Relaxed surfaces of TaCuSi (Pnma)

Miller indices refer to the conventional cell with roughly a = 6.3 Å, b = 3.7 Å, c = 7.2 Å. A slab's termination, or an adsorbate's site, needn't be the most stable one. Unless it was free, the lattice is the bulk crystal's, which may come from another functional.

A (210) slab (20 Cu, 20 Si and 20 Ta atoms), relaxed in r2SCAN:
60
Lattice="7.2023 0 0 0 9.642 0 0 0 25.9078" pbc="T T F"
Si 6.304 2.452 7.375
Si 4.499 7.273 7.375
Ta 4.911 4.708 7.896
Ta 5.892 9.529 7.896
Cu 4.036 1.912 8.023
Cu 6.767 6.733 8.023
Cu 0.462 4.2 8.239
Cu 3.139 9.021 8.239
Si 2.678 3.666 8.661
Si 0.923 8.487 8.661
Ta 1.135 1.467 8.768
Ta 2.466 6.288 8.768
Si 4.441 0.454 9.851
Si 6.363 5.275 9.851
Ta 6.006 2.645 10.072
Ta 4.798 7.466 10.072
Cu 4.054 4.711 10.455
Cu 6.75 9.532 10.455
Cu 3.09 2.178 10.683
Cu 0.511 6.999 10.683
Ta 1.205 4.215 11.074
Ta 2.396 9.036 11.074
Si 0.899 1.605 11.319
Si 2.702 6.426 11.319
Si 4.49 3.242 12.217
Si 6.314 8.063 12.217
Ta 4.79 0.639 12.458
Ta 6.014 5.46 12.458
Cu 6.703 2.723 12.812
Cu 4.1 7.544 12.812
Cu 0.499 0.081 13.096
Cu 3.102 4.902 13.096
Ta 2.413 2.165 13.449
Ta 1.189 6.986 13.449
Si 0.888 4.383 13.691
Si 2.713 9.204 13.691
Si 6.303 1.199 14.589
Si 4.5 6.02 14.589
Ta 4.806 3.41 14.834
Ta 5.997 8.231 14.834
Cu 4.112 0.626 15.225
Cu 6.692 5.447 15.225
Cu 0.453 2.914 15.453
Cu 3.149 7.735 15.453
Ta 1.197 0.159 15.836
Ta 2.404 4.98 15.836
Si 2.762 2.35 16.057
Si 0.84 7.171 16.057
Ta 6.067 1.337 17.14
Ta 4.736 6.158 17.14
Si 6.279 3.959 17.247
Si 4.524 8.78 17.247
Cu 4.063 3.425 17.669
Cu 6.74 8.246 17.669
Cu 3.166 0.893 17.885
Cu 0.435 5.714 17.885
Ta 1.31 2.917 18.011
Ta 2.291 7.738 18.011
Si 0.898 0.352 18.533
Si 2.703 5.173 18.533

A (112) slab (20 Cu, 20 Si and 20 Ta atoms), relaxed in r2SCAN:
60
Lattice="7.2397 0 0 -3.5053 9.5917 0 0 0 25.661" pbc="T T F"
Si 2.029 4.792 7.483
Si -0.819 7.128 7.461
Cu 0.544 8.993 7.576
Cu 1.348 2.525 7.849
Ta 4.037 6.405 8.037
Ta 5.97 1.654 8.132
Cu 4.122 3.685 8.113
Si 3.382 1.485 8.344
Si 2.723 8.651 8.32
Ta -0.499 4.555 8.352
Ta -2.059 9.294 8.452
Cu 1.311 6.747 8.594
Cu -1.162 7.033 9.843
Si 0.266 2.618 9.924
Si 4.764 5.057 10.009
Ta 2.213 4.439 10.168
Ta 0.667 9.179 10.261
Cu 6.833 0.392 10.36
Cu 2.313 1.636 10.525
Ta 4.929 2.477 10.568
Ta 3.355 7.236 10.66
Si 0.833 6.562 10.928
Si -1.851 8.988 10.993
Cu -0.431 4.592 11.096
Cu 4.164 4.988 12.236
Si 5.597 0.577 12.295
Si 2.898 3.034 12.318
Ta 0.384 2.339 12.581
Ta -1.197 7.072 12.683
Cu 1.482 7.954 12.723
Cu -3.12 9.137 12.938
Ta 3.064 0.427 12.978
Ta 1.483 5.161 13.08
Si -1.031 4.466 13.343
Cu 4.943 2.512 13.425
Si 3.51 6.922 13.366
Cu 2.298 2.908 14.565
Si 1.035 0.938 14.733
Si 0.213 8.104 14.668
Ta 5.752 0.264 15.001
Ta 4.178 5.023 15.093
Cu -0.446 5.864 15.136
Cu 2.274 7.108 15.301
Ta -2.305 7.913 15.4
Ta -0.345 3.061 15.493
Si 4.343 2.443 15.652
Si 1.602 4.882 15.737
Cu 3.03 0.467 15.818
Cu 0.556 0.753 17.067
Ta 0.421 7.798 17.209
Ta 2.366 2.945 17.309
Si -1.515 6.015 17.317
Si 2.878 8.441 17.341
Cu 4.985 3.815 17.547
Ta 3.137 5.846 17.529
Ta 5.07 1.095 17.624
Cu 0.519 4.975 17.811
Cu -2.182 8.099 18.085
Si 2.686 0.372 18.2
Si -0.161 2.708 18.178

A (101) slab (12 Cu, 12 Si and 12 Ta atoms), relaxed in r2SCAN:
36
Lattice="3.6767 0 0 0 9.5273 0 0 0 28.2436" pbc="T T F"
Cu 0.919 2.002 7.539
Si 2.758 6.833 7.592
Cu 0.919 5.609 8.147
Si 2.758 0.911 8.433
Ta 2.758 3.628 8.626
Ta 0.919 8.437 8.643
Ta 0.919 1.882 10.244
Si 0.919 4.519 10.204
Ta 2.758 6.494 10.191
Cu 2.758 9.299 10.579
Si 0.919 8.032 11.26
Cu 2.758 3.721 11.403
Si 2.758 1.519 12.196
Cu 0.919 5.821 12.193
Cu 0.919 0.251 12.853
Ta 2.758 7.671 13.225
Ta 0.919 3.014 13.412
Si 2.758 5.014 13.367
Ta 2.758 1.069 14.831
Si 0.919 8.596 14.876
Ta 0.919 5.938 15.018
Cu 2.758 3.832 15.391
Si 0.919 2.564 16.048
Cu 2.758 7.788 16.051
Cu 0.919 0.362 16.84
Si 2.758 5.578 16.984
Cu 0.919 4.311 17.664
Ta 2.758 2.2 17.999
Si 2.758 9.09 18.04
Ta 0.919 7.116 18.053
Ta 0.919 0.455 19.618
Ta 2.758 5.173 19.601
Si 0.919 3.171 19.811
Cu 2.758 8.001 20.096
Cu 2.758 2.08 20.705
Si 0.919 6.777 20.652

A (001) slab (8 Cu, 8 Si and 8 Ta atoms), relaxed in r2SCAN:
24
Lattice="3.6767 0 0 0 6.2366 0 0 0 28.2595" pbc="T T F"
Cu 0.919 0.973 7.519
Si 0.919 4.817 7.749
Ta 2.758 3.023 8.276
Ta 2.758 6.12 9.222
Si 0.919 1.752 9.694
Cu 0.919 4.118 10.022
Cu 2.758 2.137 11.049
Si 2.758 4.485 11.376
Ta 0.919 0.092 11.758
Ta 0.919 3.216 12.921
Si 2.758 1.355 13.264
Cu 2.758 5.253 13.608
Cu 0.919 0.984 14.651
Si 0.919 4.881 14.996
Ta 2.758 3.02 15.338
Ta 2.758 6.144 16.502
Si 0.919 1.752 16.884
Cu 0.919 4.1 17.21
Cu 2.758 2.118 18.237
Si 2.758 4.484 18.566
Ta 0.919 0.116 19.037
Ta 0.919 3.214 19.983
Si 2.758 1.419 20.511
Cu 2.758 5.264 20.74
